Relaxed surfaces of PrMgSn (Pnma)

Miller indices refer to the conventional cell with roughly a = 7.7 Å, b = 4.6 Å, c = 9.1 Å. A slab's termination, or an adsorbate's site, needn't be the most stable one. Unless it was free, the lattice is the bulk crystal's, which may come from another functional.

A (101) slab (8 Mg, 8 Pr and 8 Sn atoms), relaxed in RPBE:
24
Lattice="4.7038 0 0 0 12.1363 0 0 0 25.6589" pbc="T T F"
Sn 1.176 9.162 7.886
Pr 3.528 11.619 7.888
Pr 1.176 5.889 8.184
Mg 3.528 3.298 8.358
Sn 1.176 1.541 8.962
Mg 3.528 8.465 9.446
Mg 1.176 10.864 10.404
Sn 3.528 5.585 10.542
Mg 1.176 3.819 11.062
Pr 3.528 1.186 11.5
Pr 1.176 7.526 11.885
Sn 3.528 9.992 12.051
Sn 1.176 2.144 13.608
Pr 3.528 4.611 13.774
Pr 1.176 10.951 14.159
Mg 3.528 8.318 14.597
Sn 1.176 6.551 15.117
Mg 3.528 1.272 15.255
Mg 1.176 3.672 16.213
Sn 3.528 10.595 16.697
Mg 1.176 8.838 17.301
Pr 3.528 6.247 17.475
Pr 1.176 0.517 17.771
Sn 3.528 2.975 17.773

A (101) slab with H added as an adsorbate (1 H, 16 Mg, 16 Pr and 16 Sn atoms), relaxed in RPBE with the first 24 atoms held:
49
Lattice="9.4076 0 0 0 12.1363 0 0 0 25.6589" pbc="T T F"
Sn 1.176 9.162 6.636
Sn 5.88 9.162 6.636
Pr 3.528 11.619 6.638
Pr 8.232 11.619 6.638
Pr 1.176 5.889 6.934
Pr 5.88 5.889 6.934
Mg 3.528 3.298 7.108
Mg 8.232 3.298 7.108
Sn 1.176 1.541 7.712
Sn 5.88 1.541 7.712
Mg 3.528 8.465 8.196
Mg 8.232 8.465 8.196
Mg 1.176 10.864 9.154
Mg 5.88 10.864 9.154
Sn 3.528 5.585 9.292
Sn 8.232 5.585 9.292
Mg 1.176 3.819 9.812
Mg 5.88 3.819 9.812
Pr 3.528 1.186 10.25
Pr 8.232 1.186 10.25
Pr 1.176 7.526 10.635
Pr 5.88 7.526 10.635
Sn 3.528 9.992 10.801
Sn 8.232 9.992 10.801
Sn 1.176 2.158 12.348
Sn 5.88 2.124 12.377
Pr 3.564 4.603 12.531
Pr 8.195 4.603 12.531
Pr 5.88 10.942 12.917
Pr 1.176 10.959 12.887
Mg 3.533 8.304 13.356
Mg 8.227 8.304 13.356
Sn 1.176 6.543 13.795
Sn 5.88 6.54 13.914
Mg 3.514 1.26 14.002
Mg 8.245 1.26 14.002
Mg 1.176 3.653 14.941
Mg 5.88 3.687 14.998
Sn 3.54 10.558 15.477
Sn 8.219 10.558 15.477
Mg 1.176 8.855 15.817
Mg 5.88 8.772 16.029
Pr 3.341 6.222 16.263
Pr 8.419 6.222 16.263
Pr 1.176 0.515 16.506
Pr 5.88 0.511 16.496
Sn 3.523 2.965 16.52
Sn 8.236 2.965 16.52
H 1.176 7.238 17.065

A (101) slab with H added as an adsorbate (1 H, 16 Mg, 16 Pr and 16 Sn atoms), relaxed in RPBE with the first 24 atoms held:
49
Lattice="9.4076 0 0 0 12.1363 0 0 0 25.6589" pbc="T T F"
Sn 1.176 9.162 6.636
Sn 5.88 9.162 6.636
Pr 3.528 11.619 6.638
Pr 8.232 11.619 6.638
Pr 1.176 5.889 6.934
Pr 5.88 5.889 6.934
Mg 3.528 3.298 7.108
Mg 8.232 3.298 7.108
Sn 1.176 1.541 7.712
Sn 5.88 1.541 7.712
Mg 3.528 8.465 8.196
Mg 8.232 8.465 8.196
Mg 1.176 10.864 9.154
Mg 5.88 10.864 9.154
Sn 3.528 5.585 9.292
Sn 8.232 5.585 9.292
Mg 1.176 3.819 9.812
Mg 5.88 3.819 9.812
Pr 3.528 1.186 10.25
Pr 8.232 1.186 10.25
Pr 1.176 7.526 10.635
Pr 5.88 7.526 10.635
Sn 3.528 9.992 10.801
Sn 8.232 9.992 10.801
Sn 1.181 2.248 12.235
Sn 5.885 2.129 12.371
Pr 3.551 4.604 12.528
Pr 8.208 4.598 12.533
Pr 5.885 10.943 12.933
Pr 1.165 11.018 12.922
Mg 8.25 8.311 13.348
Mg 3.503 8.318 13.353
Sn 1.175 6.509 13.863
Sn 5.872 6.534 13.864
Mg 3.501 1.267 13.997
Mg 8.292 1.25 14.013
H 0.97 0.569 14.442
Mg 1.174 3.642 14.963
Mg 5.87 3.645 14.983
Sn 3.526 10.544 15.468
Sn 8.205 10.476 15.514
Mg 1.187 8.79 15.997
Mg 5.844 8.779 16.056
Pr 3.516 6.192 16.217
Pr 8.227 6.224 16.211
Pr 5.889 0.485 16.482
Sn 3.506 2.921 16.533
Sn 8.24 2.942 16.528
Pr 1.152 0.428 16.599

A (101) slab with H added as an adsorbate (1 H, 16 Mg, 16 Pr and 16 Sn atoms), relaxed in RPBE with the first 24 atoms held:
49
Lattice="9.4076 0 0 0 12.1363 0 0 0 25.6589" pbc="T T F"
Sn 1.176 9.162 6.636
Sn 5.88 9.162 6.636
Pr 3.528 11.619 6.638
Pr 8.232 11.619 6.638
Pr 1.176 5.889 6.934
Pr 5.88 5.889 6.934
Mg 3.528 3.298 7.108
Mg 8.232 3.298 7.108
Sn 1.176 1.541 7.712
Sn 5.88 1.541 7.712
Mg 3.528 8.465 8.196
Mg 8.232 8.465 8.196
Mg 1.176 10.864 9.154
Mg 5.88 10.864 9.154
Sn 3.528 5.585 9.292
Sn 8.232 5.585 9.292
Mg 1.176 3.819 9.812
Mg 5.88 3.819 9.812
Pr 3.528 1.186 10.25
Pr 8.232 1.186 10.25
Pr 1.176 7.526 10.635
Pr 5.88 7.526 10.635
Sn 3.528 9.992 10.801
Sn 8.232 9.992 10.801
Sn 1.163 2.145 12.351
Sn 5.893 2.145 12.351
Pr 3.528 4.595 12.501
Pr 8.232 4.637 12.553
Pr 1.154 10.94 12.926
Pr 5.902 10.94 12.926
Mg 3.528 8.331 13.323
Mg 8.232 8.297 13.333
Sn 1.201 6.56 13.891
Sn 5.854 6.56 13.891
Mg 8.232 1.26 14.009
Mg 3.528 1.352 13.98
Mg 1.2 3.648 14.97
Mg 5.856 3.648 14.97
Sn 3.528 10.85 15.265
Sn 8.232 10.369 15.631
Mg 1.518 8.818 16.125
Mg 5.538 8.818 16.125
Pr 3.528 6.102 16.197
Pr 8.232 6.338 16.183
Pr 1.116 0.502 16.522
Pr 5.94 0.502 16.522
Sn 8.232 3.021 16.501
Sn 3.528 2.86 16.581
H 3.528 8.247 16.945
